Relaxed structures: Fm-3m KCl(110) on I-42d MgGeAs2(100)

5 cells of KCl(110) on 2 of MgGeAs2(100), with [001] along [010]; the film is strained by +0.4% and −4.8% in the plane and +0.7% along its normal. The learned potential PET-MAD placed the film on the substrate, for up to three pairs of terminations. DFT then relaxed up to 6 Å on each side of the interface, with the rest of the substrate held and the rest of the film rigid, and the same atoms of each slab alone.

The interface (64 As, 45 Cl, 32 Ge, 45 K and 32 Mg atoms), relaxed in r2SCAN+rVV10:
218
Lattice="5.9442 0 0 0 22.1413 0 0 0 57.6" pbc="T T F"
Ge 5.195 6.564 7.162
Ge 5.195 17.635 7.162
As 1.996 1.575 8.69
As 1.996 12.645 8.69
As 5.16 4.819 8.762
As 5.16 15.89 8.762
As 0.971 6.608 8.932
As 4.222 9.341 8.944
As 0.971 17.678 8.932
As 4.222 20.412 8.944
Mg 0.305 10.849 8.953
Mg 0.305 21.919 8.953
Mg 0.186 2.727 10.232
Mg 0.186 13.797 10.232
Ge 2.981 0.026 10.273
Mg 3.047 5.483 10.259
Ge 2.981 11.097 10.273
Mg 3.047 16.554 10.259
Ge 5.836 8.231 10.454
Ge 5.836 19.302 10.454
As 1.452 9.689 11.651
As 1.452 20.759 11.651
As 4.361 1.4 11.785
As 4.361 12.471 11.785
As 4.523 6.864 11.919
As 4.523 17.935 11.919
As 1.506 4.16 11.962
As 1.506 15.231 11.962
Mg 0 0 13.321
Ge 2.972 2.768 13.321
Ge 0 5.535 13.321
Mg 2.972 8.303 13.321
Mg 0 11.071 13.321
Ge 2.972 13.838 13.321
Ge 0 16.606 13.321
Mg 2.972 19.374 13.321
As 4.458 4.152 14.66
As 4.458 15.222 14.66
As 1.633 1.384 14.807
As 1.339 6.919 14.807
As 1.633 12.454 14.807
As 1.339 17.99 14.807
As 4.458 9.687 14.954
As 4.458 20.758 14.954
Ge 2.972 0 16.293
Mg 0 2.768 16.293
Mg 2.972 5.535 16.293
Ge 0 8.303 16.293
Ge 2.972 11.071 16.293
Mg 0 13.838 16.293
Mg 2.972 16.606 16.293
Ge 0 19.374 16.293
As 1.486 9.687 17.632
As 1.486 20.758 17.632
As 4.311 1.384 17.779
As 4.605 6.919 17.779
As 4.311 12.454 17.779
As 4.605 17.99 17.779
As 1.486 4.152 17.926
As 1.486 15.222 17.926
Mg 0 0 19.265
Ge 2.972 2.768 19.265
Ge 0 5.535 19.265
Mg 2.972 8.303 19.265
Mg 0 11.071 19.265
Ge 2.972 13.838 19.265
Ge 0 16.606 19.265
Mg 2.972 19.374 19.265
As 4.458 4.152 20.604
As 4.458 15.222 20.604
As 1.633 1.384 20.751
As 1.339 6.919 20.751
As 1.633 12.454 20.751
As 1.339 17.99 20.751
As 4.458 9.687 20.898
As 4.458 20.758 20.898
Ge 2.972 0 22.237
Mg 0 2.768 22.237
Mg 2.972 5.535 22.237
Ge 0 8.303 22.237
Ge 2.972 11.071 22.237
Mg 0 13.838 22.237
Mg 2.972 16.606 22.237
Ge 0 19.374 22.237
As 1.486 9.687 23.576
As 1.486 20.758 23.576
As 4.311 1.384 23.723
As 4.605 6.919 23.723
As 4.311 12.454 23.723
As 4.605 17.99 23.723
As 1.486 4.152 23.87
As 1.486 15.222 23.87
Mg 0 0 25.209
Ge 2.972 2.768 25.209
Ge 0 5.535 25.209
Mg 2.972 8.303 25.209
Mg 0 11.071 25.209
Ge 2.972 13.838 25.209
Ge 0 16.606 25.209
Mg 2.972 19.374 25.209
As 1.623 1.323 26.62
As 4.468 4.18 26.561
As 4.419 15.248 26.59
As 1.385 6.884 26.743
As 1.635 12.478 26.69
As 1.312 18.023 26.701
As 4.495 9.618 26.785
As 4.423 20.814 26.841
Mg 0.053 2.728 28.102
Ge 2.98 11 28.051
Ge 0.013 8.279 28.209
Mg 0.009 13.86 28.203
Ge 5.848 19.377 28.192
Ge 2.85 22.083 28.186
Mg 3.221 5.711 28.28
Mg 2.962 16.733 28.275
As 3.874 1.839 29.534
As 2.122 3.593 29.476
As 1.293 9.955 29.472
As 1.252 20.879 29.588
As 4.419 12.15 29.721
As 4.775 17.918 29.735
As 4.955 6.873 29.895
Ge 2.757 13.745 30.138
As 1.227 15.4 30.071
Mg 3.172 8.553 30.484
Mg 3.083 19.466 30.907
Ge 2.407 2.292 31.456
K 0.26 4.732 32.264
K 0.109 8.914 32.595
K 0.009 13.239 32.599
Cl 3.431 21.283 32.557
K 0.371 21.974 32.629
K 5.833 17.509 32.726
Cl 2.809 17.834 32.832
Cl 3.072 8.801 32.892
Cl 2.98 13.321 32.908
Cl 3.319 4.291 32.966
Cl 0.196 6.644 34.808
K 3.193 2.005 34.92
Cl 0.217 2.073 34.851
Cl 0.077 11.026 34.867
Cl 5.925 15.383 34.949
K 3.167 6.532 35.005
K 3.05 11.073 34.981
K 2.952 15.514 34.958
Cl 0.155 19.822 34.972
K 3.124 19.793 35.128
K 0.168 4.33 37.039
K 0.137 8.786 37.108
K 0.077 13.201 37.144
K 0.155 22.071 37.14
Cl 3.139 4.308 37.167
Cl 3.109 8.793 37.16
Cl 3.049 13.235 37.184
K 0.112 17.614 37.162
Cl 3.085 17.602 37.243
Cl 3.127 22.064 37.205
Cl 0.131 2.13 39.375
K 3.103 2.13 39.375
Cl 0.131 6.558 39.375
K 3.103 6.558 39.375
Cl 0.131 10.986 39.375
K 3.103 10.986 39.375
Cl 0.131 15.414 39.375
K 3.103 15.414 39.375
Cl 0.131 19.843 39.375
K 3.103 19.843 39.375
K 0.131 4.344 41.596
Cl 3.103 4.344 41.596
K 0.131 8.772 41.596
Cl 3.103 8.772 41.596
K 0.131 13.2 41.596
Cl 3.103 13.2 41.596
K 0.131 17.629 41.596
Cl 3.103 17.629 41.596
K 0.131 22.057 41.596
Cl 3.103 22.057 41.596
Cl 0.131 2.13 43.818
K 3.103 2.13 43.818
Cl 0.131 6.558 43.818
K 3.103 6.558 43.818
Cl 0.131 10.986 43.818
K 3.103 10.986 43.818
Cl 0.131 15.414 43.818
K 3.103 15.414 43.818
Cl 0.131 19.843 43.818
K 3.103 19.843 43.818
K 0.131 4.344 46.04
Cl 3.103 4.344 46.04
K 0.131 8.772 46.04
Cl 3.103 8.772 46.04
K 0.131 13.2 46.04
Cl 3.103 13.2 46.04
K 0.131 17.629 46.04
Cl 3.103 17.629 46.04
K 0.131 22.057 46.04
Cl 3.103 22.057 46.04
Cl 0.138 2.129 48.279
K 3.106 2.132 48.286
Cl 0.138 6.557 48.279
K 3.106 6.561 48.286
Cl 0.138 10.986 48.279
K 3.106 10.989 48.286
Cl 0.138 15.414 48.279
K 3.106 15.417 48.286
Cl 0.138 19.842 48.279
K 3.106 19.845 48.286
K 0.129 4.339 50.395
Cl 3.103 4.347 50.45
K 0.129 8.768 50.395
Cl 3.103 8.775 50.45
K 0.129 13.196 50.395
Cl 3.103 13.204 50.45
K 0.129 17.624 50.395
Cl 3.103 17.632 50.45
K 0.129 22.052 50.395
Cl 3.103 22.06 50.45

The strained slab of Fm-3m KCl(110) alone (45 Cl and 45 K atoms), relaxed in r2SCAN+rVV10:
90
Lattice="5.9442 0 0 0 22.1413 0 0 0 30.72" pbc="T T F"
Cl 3.091 4.351 6.507
Cl 3.108 8.78 6.508
Cl 3.09 13.211 6.509
Cl 3.104 17.636 6.51
Cl 3.094 22.063 6.509
K 0.117 4.346 6.587
K 0.136 8.774 6.589
K 0.117 13.2 6.589
K 0.131 17.63 6.589
K 0.122 22.057 6.587
Cl 0.124 2.136 8.707
K 3.097 2.136 8.665
Cl 0.131 6.565 8.706
K 3.103 6.564 8.664
Cl 0.132 10.992 8.708
K 3.106 10.994 8.664
Cl 0.128 15.42 8.707
K 3.101 15.422 8.664
Cl 0.129 19.847 8.708
K 3.102 19.849 8.666
K 0.136 4.349 10.94
Cl 3.108 4.352 10.916
K 0.133 8.778 10.939
Cl 3.104 8.781 10.919
K 0.136 13.206 10.939
Cl 3.107 13.209 10.917
K 0.132 17.634 10.939
Cl 3.104 17.636 10.918
K 0.134 22.062 10.939
Cl 3.105 22.064 10.916
Cl 0.137 2.137 13.138
K 3.11 2.137 13.138
Cl 0.137 6.565 13.138
K 3.11 6.565 13.138
Cl 0.137 10.993 13.138
K 3.11 10.993 13.138
Cl 0.137 15.421 13.138
K 3.11 15.421 13.138
Cl 0.137 19.85 13.138
K 3.11 19.85 13.138
K 0.137 4.351 15.36
Cl 3.11 4.351 15.36
K 0.137 8.779 15.36
Cl 3.11 8.779 15.36
K 0.137 13.207 15.36
Cl 3.11 13.207 15.36
K 0.137 17.636 15.36
Cl 3.11 17.636 15.36
K 0.137 22.064 15.36
Cl 3.11 22.064 15.36
Cl 0.137 2.137 17.581
K 3.11 2.137 17.581
Cl 0.137 6.565 17.581
K 3.11 6.565 17.581
Cl 0.137 10.993 17.581
K 3.11 10.993 17.581
Cl 0.137 15.421 17.581
K 3.11 15.421 17.581
Cl 0.137 19.85 17.581
K 3.11 19.85 17.581
K 0.137 4.351 19.803
Cl 3.11 4.351 19.803
K 0.137 8.779 19.803
Cl 3.11 8.779 19.803
K 0.137 13.207 19.803
Cl 3.11 13.207 19.803
K 0.137 17.636 19.803
Cl 3.11 17.636 19.803
K 0.137 22.064 19.803
Cl 3.11 22.064 19.803
Cl 0.144 2.136 22.042
K 3.112 2.139 22.049
Cl 0.144 6.564 22.042
K 3.112 6.568 22.049
Cl 0.144 10.993 22.042
K 3.112 10.996 22.049
Cl 0.144 15.421 22.042
K 3.112 15.424 22.049
Cl 0.144 19.849 22.042
K 3.112 19.852 22.049
K 0.135 4.346 24.159
Cl 3.109 4.354 24.213
K 0.135 8.774 24.159
Cl 3.109 8.782 24.213
K 0.135 13.203 24.159
Cl 3.109 13.211 24.213
K 0.135 17.631 24.159
Cl 3.109 17.639 24.213
K 0.135 22.059 24.159
Cl 3.109 22.067 24.213

The interface (64 As, 45 Cl, 32 Ge, 45 K and 32 Mg atoms), relaxed in r2SCAN+rVV10:
218
Lattice="5.9442 0 0 0 22.1413 0 0 0 57.6" pbc="T T F"
As 1.132 0.445 6.807
As 1.132 11.516 6.807
As 5.215 9.897 7.019
As 5.215 20.968 7.019
Ge 0.494 8.209 8.395
Ge 3.019 10.814 8.39
Ge 0.494 19.279 8.395
Ge 3.019 21.885 8.39
Mg 0.389 2.212 8.569
Mg 0.389 13.283 8.569
Mg 2.403 6.347 8.781
Mg 2.403 17.418 8.781
As 4.199 1.449 9.726
As 4.728 6.975 9.721
As 4.199 12.52 9.726
As 4.728 18.046 9.721
As 1.48 4.18 9.932
As 1.48 15.251 9.932
As 1.678 9.609 10.012
As 1.678 20.68 10.012
Mg 5.89 0.035 11.302
Ge 2.978 2.789 11.326
Ge 5.895 5.535 11.306
Mg 5.89 11.106 11.302
Ge 2.978 13.86 11.326
Ge 5.895 16.606 11.306
Mg 3.146 8.166 11.453
Mg 3.146 19.237 11.453
As 4.458 4.152 12.677
As 4.458 15.222 12.677
As 1.633 1.384 12.824
As 1.339 6.919 12.824
As 1.633 12.454 12.824
As 1.339 17.99 12.824
As 4.458 9.687 12.971
As 4.458 20.758 12.971
Ge 2.972 0 14.31
Mg 0 2.768 14.31
Mg 2.972 5.535 14.31
Ge 0 8.303 14.31
Ge 2.972 11.071 14.31
Mg 0 13.838 14.31
Mg 2.972 16.606 14.31
Ge 0 19.374 14.31
As 1.486 9.687 15.649
As 1.486 20.758 15.649
As 4.311 1.384 15.796
As 4.605 6.919 15.796
As 4.311 12.454 15.796
As 4.605 17.99 15.796
As 1.486 4.152 15.943
As 1.486 15.222 15.943
Mg 0 0 17.282
Ge 2.972 2.768 17.282
Ge 0 5.535 17.282
Mg 2.972 8.303 17.282
Mg 0 11.071 17.282
Ge 2.972 13.838 17.282
Ge 0 16.606 17.282
Mg 2.972 19.374 17.282
As 4.458 4.152 18.621
As 4.458 15.222 18.621
As 1.633 1.384 18.768
As 1.339 6.919 18.768
As 1.633 12.454 18.768
As 1.339 17.99 18.768
As 4.458 9.687 18.915
As 4.458 20.758 18.915
Ge 2.972 0 20.254
Mg 0 2.768 20.254
Mg 2.972 5.535 20.254
Ge 0 8.303 20.254
Ge 2.972 11.071 20.254
Mg 0 13.838 20.254
Mg 2.972 16.606 20.254
Ge 0 19.374 20.254
As 1.486 9.687 21.593
As 1.486 20.758 21.593
As 4.311 1.384 21.74
As 4.605 6.919 21.74
As 4.311 12.454 21.74
As 4.605 17.99 21.74
As 1.486 4.152 21.887
As 1.486 15.222 21.887
Mg 0 0 23.226
Ge 2.972 2.768 23.226
Ge 0 5.535 23.226
Mg 2.972 8.303 23.226
Mg 0 11.071 23.226
Ge 2.972 13.838 23.226
Ge 0 16.606 23.226
Mg 2.972 19.374 23.226
As 4.458 4.152 24.565
As 4.458 15.222 24.565
As 1.633 1.384 24.712
As 1.339 6.919 24.712
As 1.633 12.454 24.712
As 1.339 17.99 24.712
As 4.458 9.687 24.859
As 4.458 20.758 24.859
Mg 5.729 2.575 26.079
Mg 5.739 13.644 26.104
Mg 2.99 5.536 26.223
Ge 0.009 8.352 26.202
Ge 3.002 11.061 26.243
Mg 3.003 16.602 26.224
Ge 0 19.412 26.194
Ge 3.003 22.124 26.229
As 1.303 3.997 27.491
As 1.29 15.113 27.488
As 1.427 9.781 27.627
As 1.441 20.835 27.613
As 4.69 6.97 27.721
As 4.707 18.035 27.726
As 4.19 1.398 27.817
As 4.196 12.469 27.816
Mg 2.634 7.863 28.911
Mg 2.64 18.907 28.875
Mg 0.487 0.787 28.955
Ge 5.896 5.287 29.029
Ge 2.479 2.627 29.124
Ge 2.416 13.658 29.076
Ge 5.917 16.374 29.072
Mg 0.326 11.673 29.24
As 3.733 15.435 30.338
As 3.753 4.421 30.389
As 1.848 5.988 30.523
As 1.893 17.116 30.57
Cl 5.888 11.11 31.51
K 2.886 11.779 32.526
Cl 5.742 2.322 32.929
Cl 5.575 20.214 32.869
K 2.754 2.549 33.018
K 2.602 20.093 33.028
Cl 5.463 7.108 33.228
K 2.515 7.059 33.413
K 2.771 15.861 33.447
Cl 5.749 15.67 33.499
K 5.626 4.633 35.042
Cl 2.644 9.642 34.987
K 5.655 0.241 35.134
Cl 2.684 0.26 35.183
Cl 2.773 13.418 35.233
K 5.671 18.141 35.219
Cl 2.654 4.706 35.335
K 5.615 9.23 35.27
Cl 2.7 18.133 35.414
K 5.744 13.597 35.511
Cl 5.666 7.007 37.441
K 2.672 2.475 37.461
Cl 5.644 2.527 37.458
K 2.693 6.937 37.501
K 2.696 11.382 37.539
K 2.709 15.845 37.51
K 2.698 20.313 37.532
Cl 5.671 20.272 37.515
Cl 5.667 11.349 37.552
Cl 5.681 15.837 37.567
Cl 2.694 0.325 39.719
K 5.666 0.325 39.719
Cl 2.694 4.753 39.719
K 5.666 4.753 39.719
Cl 2.694 9.182 39.719
K 5.666 9.182 39.719
Cl 2.694 13.61 39.719
K 5.666 13.61 39.719
Cl 2.694 18.038 39.719
K 5.666 18.038 39.719
K 2.694 2.539 41.941
Cl 5.666 2.539 41.941
K 2.694 6.968 41.941
Cl 5.666 6.968 41.941
K 2.694 11.396 41.941
Cl 5.666 11.396 41.941
K 2.694 15.824 41.941
Cl 5.666 15.824 41.941
K 2.694 20.252 41.941
Cl 5.666 20.252 41.941
Cl 2.694 0.325 44.162
K 5.666 0.325 44.162
Cl 2.694 4.753 44.162
K 5.666 4.753 44.162
Cl 2.694 9.182 44.162
K 5.666 9.182 44.162
Cl 2.694 13.61 44.162
K 5.666 13.61 44.162
Cl 2.694 18.038 44.162
K 5.666 18.038 44.162
K 2.694 2.539 46.384
Cl 5.666 2.539 46.384
K 2.694 6.968 46.384
Cl 5.666 6.968 46.384
K 2.694 11.396 46.384
Cl 5.666 11.396 46.384
K 2.694 15.824 46.384
Cl 5.666 15.824 46.384
K 2.694 20.252 46.384
Cl 5.666 20.252 46.384
Cl 2.7 0.325 48.624
K 5.669 0.328 48.63
Cl 2.7 4.753 48.624
K 5.669 4.756 48.63
Cl 2.7 9.181 48.624
K 5.669 9.184 48.63
Cl 2.7 13.61 48.624
K 5.669 13.613 48.63
Cl 2.7 18.038 48.624
K 5.669 18.041 48.63
K 2.692 2.535 50.74
K 2.692 6.963 50.74
K 2.692 11.391 50.74
K 2.692 15.82 50.74
K 2.692 20.248 50.74
Cl 5.666 2.543 50.794
Cl 5.666 6.971 50.794
Cl 5.666 11.399 50.794
Cl 5.666 15.828 50.794
Cl 5.666 20.256 50.794
